Relaxed structures: Pm-3m BaZrO3(100) on R-3m Ba3V2O8(0001)

5 cells of BaZrO3(100) on 3 of Ba3V2O8(0001), with [011] along [1-210]; the film is strained by +0.7% and −3.1% in the plane and +0.8% along its normal. The learned potential PET-MAD placed the film on the substrate, for up to three pairs of terminations. DFT then relaxed up to 6 Å on each side of the interface, with the rest of the substrate held and the rest of the film rigid, and the same atoms of each slab alone.

The interface (52 Ba, 147 O, 18 V and 25 Zr atoms), relaxed in r2SCAN+rVV10:
242
Lattice="5.7508 0 0 -2.8754 14.9409 0 0 0 53.76" pbc="T T F"
Ba 2.881 4.979 6.527
Ba 0.006 9.959 6.527
Ba -2.87 14.939 6.527
O 2.853 0.064 6.976
O 4.268 2.442 6.985
O 1.503 2.477 6.989
O -0.022 5.044 6.976
O 1.392 7.423 6.985
O -1.373 7.457 6.989
O 2.853 10.025 6.976
O -1.483 12.403 6.985
O 1.503 12.437 6.989
V 2.876 1.658 7.577
V 0.001 6.638 7.577
V 2.876 11.618 7.577
O 2.874 4.974 8.993
O -0.001 9.954 8.993
O 2.874 14.935 8.993
Ba 0.001 3.327 9.066
Ba 2.877 8.307 9.066
Ba 0.001 13.287 9.066
O 2.877 1.642 9.289
O 0.001 6.622 9.289
O 2.877 11.602 9.289
V 0 0 10.704
V 2.875 4.98 10.704
V 0 9.961 10.704
O 0 1.615 11.27
O 1.476 4.173 11.27
O 4.274 4.173 11.27
O 2.875 6.596 11.27
O -1.399 9.153 11.27
O 1.399 9.153 11.27
O 0 11.576 11.27
O -1.476 14.133 11.27
O 1.476 14.133 11.27
Ba 2.875 1.66 11.845
Ba 0 6.64 11.845
Ba 2.875 11.621 11.845
Ba 0 3.32 13.476
Ba 2.875 8.3 13.476
Ba 0 13.281 13.476
O 1.399 0.808 14.051
O 4.352 0.808 14.051
O 2.875 3.365 14.051
O 1.476 5.788 14.051
O 4.274 5.788 14.051
O 0 8.345 14.051
O -1.399 10.768 14.051
O 1.399 10.768 14.051
O 2.875 13.325 14.051
V 0 0 14.634
V 2.875 4.98 14.634
V 0 9.961 14.634
O 0 3.32 16.079
O 2.875 8.3 16.079
O 0 13.281 16.079
Ba 2.875 1.66 16.208
Ba 0 6.64 16.208
Ba 2.875 11.621 16.208
O 0 0 16.337
O 2.875 4.98 16.337
O 0 9.961 16.337
V 0 3.32 17.782
V 2.875 8.3 17.782
V 0 13.281 17.782
O 1.399 2.512 18.366
O 4.352 2.512 18.366
O 0 4.936 18.366
O 1.476 7.493 18.366
O 4.275 7.493 18.366
O 2.875 9.916 18.366
O -1.399 12.473 18.366
O 1.399 12.473 18.366
O 0 14.896 18.366
Ba 0 0 18.94
Ba 2.875 4.98 18.94
Ba 0 9.961 18.94
Ba 2.875 1.66 20.572
Ba 0 6.64 20.572
Ba 2.875 11.621 20.572
O 0 1.705 21.146
O 1.399 4.128 21.146
O 4.352 4.128 21.146
O 2.875 6.685 21.146
O -1.476 9.108 21.146
O 1.476 9.108 21.146
O 0 11.665 21.146
O -1.399 14.089 21.146
O 1.399 14.089 21.146
V 0.004 3.313 21.748
V 2.885 8.315 21.732
V -0.012 13.279 21.712
O 2.562 2.232 23.025
Ba 3.05 4.815 23.233
Ba 2.677 14.591 23.298
O -0.168 3.464 23.429
O 2.889 8.458 23.408
Ba 0.226 10.066 23.39
O 0.031 13.257 23.396
O 2.909 11.8 23.496
O 0.079 7.103 23.883
V 2.518 1.715 24.645
O 1.158 0.794 25.032
O 3.877 0.761 24.954
V 2.804 11.706 25.222
O 2.317 6.003 25.269
V 0.775 6.617 25.377
O 1.542 10.693 25.556
O 2.51 2.964 25.811
Ba 3.837 8.208 25.858
O -1.43 11.104 25.92
O 2.496 13.294 25.863
Ba -0.409 13.727 26.12
Ba -0.457 2.675 26.152
O -0.38 5.573 26.192
O 1.033 8.036 26.317
O 3.565 0.673 27.974
O 0.693 0.768 28.022
O 3.472 6.771 28.204
O 3.45 9.615 28.217
Zr 2.186 14.143 28.238
Zr 2.197 2.267 28.258
O 3.704 3.639 28.311
O 0.714 3.71 28.349
Zr -0.827 5.322 28.306
Zr -0.869 11.085 28.262
O 0.675 12.65 28.271
Zr 1.882 8.196 28.419
O -2.093 12.748 28.402
O 0.559 9.699 28.606
O 0.601 6.684 28.78
O 2.182 2.116 30.288
Ba 5.028 2.257 30.315
O -0.929 11.163 30.347
Ba 2.035 11.203 30.312
Ba -0.74 14.145 30.305
O 2.109 14.278 30.275
O -0.943 5.174 30.39
Ba 2.061 5.183 30.359
Ba -0.89 8.216 30.43
O 2.157 8.249 30.427
O 0.679 3.729 32.397
O 0.679 12.651 32.385
O 3.471 0.671 32.502
O 0.598 0.772 32.464
Zr 2.094 2.206 32.477
O 3.553 3.651 32.519
Zr -0.814 5.206 32.468
O 0.618 6.703 32.463
O 3.488 6.688 32.529
Zr 2.052 8.202 32.502
O 0.594 9.677 32.477
O 3.473 9.726 32.547
Zr -0.822 11.188 32.46
O -2.196 12.745 32.481
Zr 2.085 14.184 32.466
O 2.069 2.221 34.577
Ba 4.944 2.221 34.577
O -0.807 5.209 34.577
Ba 2.069 5.209 34.577
Ba -0.807 8.197 34.577
O 2.069 8.197 34.577
O -0.807 11.185 34.577
Ba 2.069 11.185 34.577
Ba -0.807 14.173 34.577
O 2.069 14.173 34.577
O 0.631 0.727 36.691
O 3.506 0.727 36.691
Zr 2.069 2.221 36.691
O 0.631 3.715 36.691
O 3.506 3.715 36.691
Zr -0.807 5.209 36.691
O 0.631 6.703 36.691
O 3.506 6.703 36.691
Zr 2.069 8.197 36.691
O 0.631 9.691 36.691
O 3.506 9.691 36.691
Zr -0.807 11.185 36.691
O -2.244 12.679 36.691
O 0.631 12.679 36.691
Zr 2.069 14.173 36.691
O 2.069 2.221 38.806
Ba 4.944 2.221 38.806
O -0.807 5.209 38.806
Ba 2.069 5.209 38.806
Ba -0.807 8.197 38.806
O 2.069 8.197 38.806
O -0.807 11.185 38.806
Ba 2.069 11.185 38.806
Ba -0.807 14.173 38.806
O 2.069 14.173 38.806
O 0.631 0.727 40.92
O 3.506 0.727 40.92
Zr 2.069 2.221 40.92
O 0.631 3.715 40.92
O 3.506 3.715 40.92
Zr -0.807 5.209 40.92
O 0.631 6.703 40.92
O 3.506 6.703 40.92
Zr 2.069 8.197 40.92
O 0.631 9.691 40.92
O 3.506 9.691 40.92
Zr -0.807 11.185 40.92
O -2.244 12.679 40.92
O 0.631 12.679 40.92
Zr 2.069 14.173 40.92
O 2.07 2.22 43.021
Ba 4.946 2.222 43.003
O -0.805 5.208 43.021
Ba 2.071 5.21 43.003
Ba -0.805 8.198 43.003
O 2.07 8.196 43.021
O -0.805 11.184 43.021
Ba 2.071 11.186 43.003
Ba -0.805 14.175 43.003
O 2.07 14.173 43.021
O 0.628 0.726 45.159
O 3.5 0.721 45.157
Zr 2.069 2.221 45.182
O 0.625 3.709 45.157
O 3.503 3.714 45.159
Zr -0.807 5.209 45.182
O 0.628 6.702 45.159
O 3.5 6.698 45.157
Zr 2.069 8.197 45.182
O 0.624 9.686 45.157
O 3.503 9.69 45.159
Zr -0.807 11.186 45.182
O -2.251 12.674 45.157
O 0.628 12.678 45.159
Zr 2.069 14.174 45.182
Ba 4.95 2.227 47.108
Ba 2.074 5.215 47.108
Ba -0.801 8.203 47.108
Ba 2.074 11.191 47.108
Ba -0.801 14.18 47.108
O 2.065 2.213 47.236
O -0.811 5.201 47.236
O 2.065 8.189 47.236
O -0.811 11.177 47.236
O 2.065 14.165 47.236

The strained slab of Pm-3m BaZrO3(100) alone (25 Ba, 75 O and 25 Zr atoms), relaxed in r2SCAN+rVV10:
125
Lattice="5.7508 0 0 -2.8754 14.9409 0 0 0 32" pbc="T T F"
O 0.639 0.723 6.542
O 3.512 0.724 6.548
O 0.636 3.712 6.548
O 3.514 3.711 6.542
O 0.639 6.699 6.542
O 3.512 6.7 6.548
O 0.636 9.688 6.548
O 3.514 9.687 6.542
O -2.239 12.676 6.548
O 0.639 12.675 6.542
Zr 2.073 2.22 6.579
Zr -0.803 5.208 6.579
Zr 2.073 8.196 6.579
Zr -0.803 11.185 6.579
Zr 2.073 14.173 6.579
Ba 4.949 2.223 8.511
Ba 2.074 5.211 8.511
Ba -0.802 8.199 8.511
Ba 2.074 11.188 8.511
Ba -0.802 14.176 8.511
O 2.075 2.218 8.578
O -0.8 5.206 8.578
O 2.075 8.194 8.578
O -0.8 11.182 8.578
O 2.075 14.17 8.578
O 0.636 0.723 10.698
O 3.508 0.724 10.701
Zr 2.071 2.22 10.708
O 0.633 3.712 10.701
O 3.511 3.712 10.698
Zr -0.804 5.208 10.708
O 0.636 6.7 10.698
O 3.509 6.7 10.701
Zr 2.071 8.196 10.708
O 0.633 9.688 10.701
O 3.511 9.688 10.698
Zr -0.804 11.184 10.708
O -2.242 12.676 10.701
O 0.636 12.676 10.698
Zr 2.072 14.172 10.708
O 2.073 2.22 12.798
Ba 4.948 2.22 12.798
O -0.803 5.209 12.798
Ba 2.073 5.209 12.798
Ba -0.803 8.197 12.798
O 2.073 8.197 12.798
O -0.803 11.185 12.798
Ba 2.073 11.185 12.798
Ba -0.803 14.173 12.798
O 2.073 14.173 12.798
O 0.635 0.726 14.912
O 3.51 0.726 14.912
Zr 2.073 2.22 14.912
O 0.635 3.715 14.912
O 3.51 3.715 14.912
Zr -0.803 5.209 14.912
O 0.635 6.703 14.912
O 3.51 6.703 14.912
Zr 2.073 8.197 14.912
O 0.635 9.691 14.912
O 3.51 9.691 14.912
Zr -0.803 11.185 14.912
O -2.24 12.679 14.912
O 0.635 12.679 14.912
Zr 2.073 14.173 14.912
O 2.073 2.22 17.027
Ba 4.948 2.22 17.027
O -0.803 5.209 17.027
Ba 2.073 5.209 17.027
Ba -0.803 8.197 17.027
O 2.073 8.197 17.027
O -0.803 11.185 17.027
Ba 2.073 11.185 17.027
Ba -0.803 14.173 17.027
O 2.073 14.173 17.027
O 0.635 0.726 19.141
O 3.51 0.726 19.141
Zr 2.073 2.22 19.141
O 0.635 3.715 19.141
O 3.51 3.715 19.141
Zr -0.803 5.209 19.141
O 0.635 6.703 19.141
O 3.51 6.703 19.141
Zr 2.073 8.197 19.141
O 0.635 9.691 19.141
O 3.51 9.691 19.141
Zr -0.803 11.185 19.141
O -2.24 12.679 19.141
O 0.635 12.679 19.141
Zr 2.073 14.173 19.141
O 2.074 2.22 21.242
Ba 4.95 2.222 21.224
O -0.801 5.208 21.242
Ba 2.075 5.21 21.224
Ba -0.801 8.198 21.224
O 2.074 8.196 21.242
O -0.801 11.184 21.242
Ba 2.075 11.186 21.224
Ba -0.8 14.174 21.224
O 2.074 14.172 21.242
O 0.632 0.725 23.38
O 3.504 0.721 23.378
Zr 2.073 2.221 23.403
O 0.629 3.709 23.378
O 3.508 3.714 23.38
Zr -0.802 5.209 23.403
O 0.632 6.702 23.38
O 3.504 6.697 23.378
Zr 2.073 8.197 23.403
O 0.629 9.686 23.378
O 3.507 9.69 23.38
Zr -0.803 11.185 23.403
O -2.247 12.674 23.378
O 0.632 12.678 23.38
Zr 2.073 14.174 23.403
Ba 4.954 2.227 25.329
Ba 2.078 5.215 25.329
Ba -0.797 8.203 25.329
Ba 2.078 11.191 25.329
Ba -0.797 14.179 25.329
O 2.069 2.212 25.458
O -0.807 5.201 25.458
O 2.069 8.189 25.458
O -0.807 11.177 25.458
O 2.069 14.165 25.458

The interface (52 Ba, 147 O, 18 V and 25 Zr atoms), relaxed in r2SCAN+rVV10:
242
Lattice="5.7508 0 0 -2.8754 14.9409 0 0 0 56" pbc="T T F"
Ba 2.881 4.979 7.62
Ba 0.006 9.959 7.62
Ba -2.87 14.939 7.62
O 2.853 0.064 8.068
O 4.268 2.442 8.078
O 1.503 2.477 8.082
O -0.022 5.044 8.068
O 1.392 7.423 8.078
O -1.373 7.457 8.082
O 2.853 10.025 8.068
O -1.483 12.403 8.078
O 1.503 12.437 8.082
V 2.876 1.658 8.669
V 0.001 6.638 8.669
V 2.876 11.618 8.669
O 2.874 4.974 10.086
O -0.001 9.954 10.086
O 2.874 14.935 10.086
Ba 0.001 3.327 10.159
Ba 2.877 8.307 10.159
Ba 0.001 13.287 10.159
O 2.877 1.642 10.382
O 0.001 6.622 10.382
O 2.877 11.602 10.382
V 0 0 11.797
V 2.875 4.98 11.797
V 0 9.961 11.797
O 0 1.615 12.363
O 1.476 4.173 12.363
O 4.274 4.173 12.363
O 2.875 6.596 12.363
O -1.399 9.153 12.363
O 1.399 9.153 12.363
O 0 11.576 12.363
O -1.476 14.133 12.363
O 1.476 14.133 12.363
Ba 2.875 1.66 12.938
Ba 0 6.64 12.938
Ba 2.875 11.621 12.938
Ba 0 3.32 14.569
Ba 2.875 8.3 14.569
Ba 0 13.281 14.569
O 1.399 0.808 15.143
O 4.352 0.808 15.143
O 2.875 3.365 15.143
O 1.476 5.788 15.143
O 4.274 5.788 15.143
O 0 8.345 15.143
O -1.399 10.768 15.143
O 1.399 10.768 15.143
O 2.875 13.325 15.143
V 0 0 15.727
V 2.875 4.98 15.727
V 0 9.961 15.727
O 0 3.32 17.172
O 2.875 8.3 17.172
O 0 13.281 17.172
Ba 2.875 1.66 17.301
Ba 0 6.64 17.301
Ba 2.875 11.621 17.301
O 0 0 17.43
O 2.875 4.98 17.43
O 0 9.961 17.43
V 0 3.32 18.875
V 2.875 8.3 18.875
V 0 13.281 18.875
O 1.399 2.512 19.459
O 4.352 2.512 19.459
O 0 4.936 19.459
O 1.476 7.493 19.459
O 4.275 7.493 19.459
O 2.875 9.916 19.459
O -1.399 12.473 19.459
O 1.399 12.473 19.459
O 0 14.896 19.459
Ba 0 0 20.033
Ba 2.875 4.98 20.033
Ba 0 9.961 20.033
Ba 2.875 1.66 21.665
Ba 0 6.64 21.665
Ba 2.875 11.621 21.665
O 0 1.705 22.239
O 1.399 4.128 22.239
O 4.352 4.128 22.239
O 2.875 6.685 22.239
O -1.476 9.108 22.239
O 1.476 9.108 22.239
O 0 11.665 22.239
O -1.399 14.089 22.239
O 1.399 14.089 22.239
V 0.005 3.32 22.811
V 2.876 8.301 22.799
V -0.005 13.286 22.804
O 2.984 1.739 24.316
O -0.028 6.729 24.297
O 2.988 11.802 24.291
Ba -0.115 9.875 24.402
Ba 2.724 14.88 24.449
O -0.032 3.367 24.515
Ba 3.045 4.875 24.453
O 2.947 8.374 24.492
O 0.041 13.375 24.495
V 2.843 1.625 26.017
V 0.196 6.634 25.989
V 2.718 11.64 25.972
O 1.255 10.905 26.313
O 1.656 5.908 26.431
O 1.355 0.94 26.538
O 4.088 0.662 26.663
O 2.928 3.186 26.712
O 4.631 5.765 26.707
O 0.2 8.203 26.661
O -1.711 10.771 26.695
O 2.698 13.192 26.701
Ba 3.198 8.24 26.991
Ba -0.303 13.21 26.986
Ba 0.015 3.29 27.081
Ba 1.921 14.282 29.331
O -1.165 13.857 29.404
O 4.649 2.132 29.484
O 1.225 4.618 29.497
Ba 4.127 5.082 29.505
O 4.144 8.021 29.459
O 1.474 10.654 29.521
Ba 1.775 1.915 29.604
Ba 1.155 7.973 29.616
Ba -1.459 10.859 29.581
O 2.727 6.511 31.447
O 2.789 12.575 31.404
O 3.116 0.372 31.46
O 0.243 0.537 31.452
O 2.968 3.459 31.523
Zr 1.388 4.909 31.523
O -0.149 6.326 31.453
Zr 1.472 10.947 31.51
Zr -1.277 13.876 31.506
Zr 4.476 1.99 31.56
Zr -1.51 7.939 31.583
O 0.103 9.266 31.598
O -0.152 12.186 31.635
O 3.006 9.549 31.709
O 0.101 3.402 31.927
O -1.366 13.917 33.647
O 4.335 1.845 33.69
Ba 1.525 1.927 33.722
Ba 4.337 4.935 33.717
O 1.525 5.019 33.688
O -1.43 7.835 33.681
Ba 1.45 7.923 33.717
Ba -1.387 10.909 33.724
O 1.491 10.943 33.694
Ba 1.527 13.896 33.685
O 0.051 0.444 35.79
O 2.926 0.444 35.79
Zr 4.364 1.938 35.79
O 0.051 3.432 35.79
O 2.926 3.432 35.79
Zr 1.489 4.926 35.79
O 0.051 6.42 35.79
O 2.926 6.42 35.79
Zr -1.387 7.914 35.79
O 0.051 9.408 35.79
O 2.926 9.408 35.79
Zr 1.489 10.902 35.79
O 0.051 12.396 35.79
O 2.926 12.396 35.79
Zr -1.387 13.891 35.79
Ba 1.488 1.938 37.904
O 4.364 1.938 37.904
O 1.489 4.926 37.904
Ba 4.364 4.926 37.904
O -1.387 7.914 37.904
Ba 1.488 7.914 37.904
Ba -1.387 10.902 37.904
O 1.489 10.902 37.904
O -1.387 13.891 37.904
Ba 1.489 13.891 37.904
O 0.051 0.444 40.019
O 2.926 0.444 40.019
Zr 4.364 1.938 40.019
O 0.051 3.432 40.019
O 2.926 3.432 40.019
Zr 1.489 4.926 40.019
O 0.051 6.42 40.019
O 2.926 6.42 40.019
Zr -1.387 7.914 40.019
O 0.051 9.408 40.019
O 2.926 9.408 40.019
Zr 1.489 10.902 40.019
O 0.051 12.396 40.019
O 2.926 12.396 40.019
Zr -1.387 13.891 40.019
Ba 1.488 1.938 42.133
O 4.364 1.938 42.133
O 1.489 4.926 42.133
Ba 4.364 4.926 42.133
O -1.387 7.914 42.133
Ba 1.488 7.914 42.133
Ba -1.387 10.902 42.133
O 1.489 10.902 42.133
O -1.387 13.891 42.133
Ba 1.489 13.891 42.133
O 0.052 0.444 44.23
O 2.93 0.44 44.232
Zr 4.362 1.936 44.225
O 0.054 3.428 44.232
O 2.928 3.432 44.23
Zr 1.486 4.925 44.225
O 0.052 6.42 44.23
O 2.93 6.416 44.232
Zr -1.389 7.913 44.225
O 0.054 9.405 44.232
O 2.928 9.408 44.23
Zr 1.486 10.901 44.225
O 0.053 12.396 44.23
O 2.93 12.393 44.232
Zr -1.389 13.889 44.225
Ba 1.488 1.938 46.417
O 4.367 1.936 46.354
O 1.491 4.924 46.354
Ba 4.364 4.926 46.417
O -1.384 7.912 46.354
Ba 1.488 7.914 46.417
Ba -1.387 10.902 46.417
O 1.491 10.9 46.354
O -1.384 13.889 46.354
Ba 1.488 13.891 46.417
O 0.054 0.44 48.387
O 2.928 0.439 48.39
Zr 4.364 1.935 48.353
O 0.052 3.427 48.39
O 2.93 3.429 48.387
Zr 1.488 4.923 48.353
O 0.054 6.417 48.387
O 2.928 6.415 48.39
Zr -1.387 7.911 48.353
O 0.052 9.403 48.39
O 2.93 9.405 48.387
Zr 1.488 10.899 48.353
O 0.055 12.393 48.387
O 2.928 12.392 48.39
Zr -1.387 13.887 48.353

The strained slab of Pm-3m BaZrO3(100) alone (25 Ba, 75 O and 25 Zr atoms), relaxed in r2SCAN+rVV10:
125
Lattice="5.7508 0 0 -2.8754 14.9409 0 0 0 32" pbc="T T F"
O 4.348 1.927 6.549
O 1.496 4.91 6.542
O -1.377 7.951 6.543
O 1.477 10.837 6.543
O -1.363 13.894 6.542
Ba 1.484 7.933 6.627
Ba -1.388 10.902 6.629
Ba 1.495 1.943 6.681
Ba 4.361 4.906 6.659
Ba 1.484 13.932 6.66
O 2.986 0.38 8.64
O 0.113 0.492 8.62
Zr 4.38 1.939 8.61
O 0.128 3.366 8.625
O 2.999 3.504 8.634
Zr 1.478 4.944 8.595
O -0.125 6.261 8.613
O 2.761 6.587 8.611
Zr -1.383 7.923 8.595
O 0.253 9.212 8.648
O 3.128 9.597 8.637
Zr 1.492 10.889 8.595
O -0.108 12.23 8.618
O 2.76 12.54 8.597
Zr -1.397 13.872 8.596
Ba 1.49 1.934 10.774
O 4.362 1.936 10.756
O 1.494 4.935 10.751
Ba 4.365 4.924 10.783
O -1.389 7.906 10.753
Ba 1.492 7.91 10.792
Ba -1.383 10.897 10.791
O 1.492 10.906 10.752
O -1.385 13.876 10.751
Ba 1.49 13.883 10.78
O 0.053 0.441 12.862
O 2.928 0.441 12.862
Zr 4.366 1.935 12.862
O 0.053 3.429 12.862
O 2.928 3.429 12.862
Zr 1.49 4.923 12.862
O 0.053 6.417 12.862
O 2.928 6.417 12.862
Zr -1.385 7.911 12.862
O 0.053 9.405 12.862
O 2.928 9.405 12.862
Zr 1.49 10.899 12.862
O 0.053 12.393 12.862
O 2.928 12.393 12.862
Zr -1.385 13.887 12.862
Ba 1.49 1.935 14.976
O 4.366 1.935 14.976
O 1.49 4.923 14.976
Ba 4.366 4.923 14.976
O -1.385 7.911 14.976
Ba 1.49 7.911 14.976
Ba -1.385 10.899 14.976
O 1.49 10.899 14.976
O -1.385 13.887 14.976
Ba 1.49 13.887 14.976
O 0.053 0.441 17.091
O 2.928 0.441 17.091
Zr 4.366 1.935 17.091
O 0.053 3.429 17.091
O 2.928 3.429 17.091
Zr 1.49 4.923 17.091
O 0.053 6.417 17.091
O 2.928 6.417 17.091
Zr -1.385 7.911 17.091
O 0.053 9.405 17.091
O 2.928 9.405 17.091
Zr 1.49 10.899 17.091
O 0.053 12.393 17.091
O 2.928 12.393 17.091
Zr -1.385 13.887 17.091
Ba 1.49 1.935 19.205
O 4.366 1.935 19.205
O 1.49 4.923 19.205
Ba 4.366 4.923 19.205
O -1.385 7.911 19.205
Ba 1.49 7.911 19.205
Ba -1.385 10.899 19.205
O 1.49 10.899 19.205
O -1.385 13.887 19.205
Ba 1.49 13.887 19.205
O 0.054 0.44 21.302
O 2.932 0.437 21.305
Zr 4.364 1.933 21.297
O 0.056 3.425 21.305
O 2.93 3.429 21.302
Zr 1.488 4.921 21.297
O 0.055 6.417 21.302
O 2.932 6.413 21.305
Zr -1.387 7.91 21.297
O 0.056 9.401 21.305
O 2.93 9.405 21.302
Zr 1.488 10.898 21.297
O 0.055 12.393 21.302
O 2.932 12.39 21.305
Zr -1.387 13.886 21.297
O 4.369 1.933 23.427
O 1.494 4.921 23.427
O -1.382 7.909 23.427
O 1.493 10.897 23.427
O -1.382 13.885 23.427
Ba 1.49 1.935 23.489
Ba 4.366 4.923 23.489
Ba 1.49 7.911 23.489
Ba -1.385 10.899 23.489
Ba 1.49 13.887 23.489
Zr 4.366 1.931 25.425
Zr 1.49 4.92 25.425
Zr -1.385 7.908 25.425
Zr 1.49 10.896 25.425
Zr -1.385 13.884 25.425
O 0.057 0.437 25.459
O 2.93 0.436 25.462
O 0.054 3.424 25.462
O 2.932 3.425 25.459
O 0.056 6.413 25.459
O 2.93 6.412 25.462
O 0.055 9.4 25.462
O 2.932 9.402 25.459
O 0.056 12.39 25.459
O 2.93 12.388 25.462
